Relaxed crystal structures

Er2Mg2Ru (I4/mmm), relaxed in r2SCAN:
{"group": "I4/mmm", "cell": {"a": 3.38, "c": 20.193}, "sites": [["Er", "4e", 0, 0, 0.4201], ["Mg", "4e", 0, 0, 0.2021], ["Ru", "2a", 0, 0, 0]]}

Er2Mg2Rh (I4/mmm), relaxed in r2SCAN:
{"group": "I4/mmm", "cell": {"a": 3.379, "c": 20.256}, "sites": [["Er", "4e", 0, 0, 0.4186], ["Mg", "4e", 0, 0, 0.2018], ["Rh", "2a", 0, 0, 0]]}
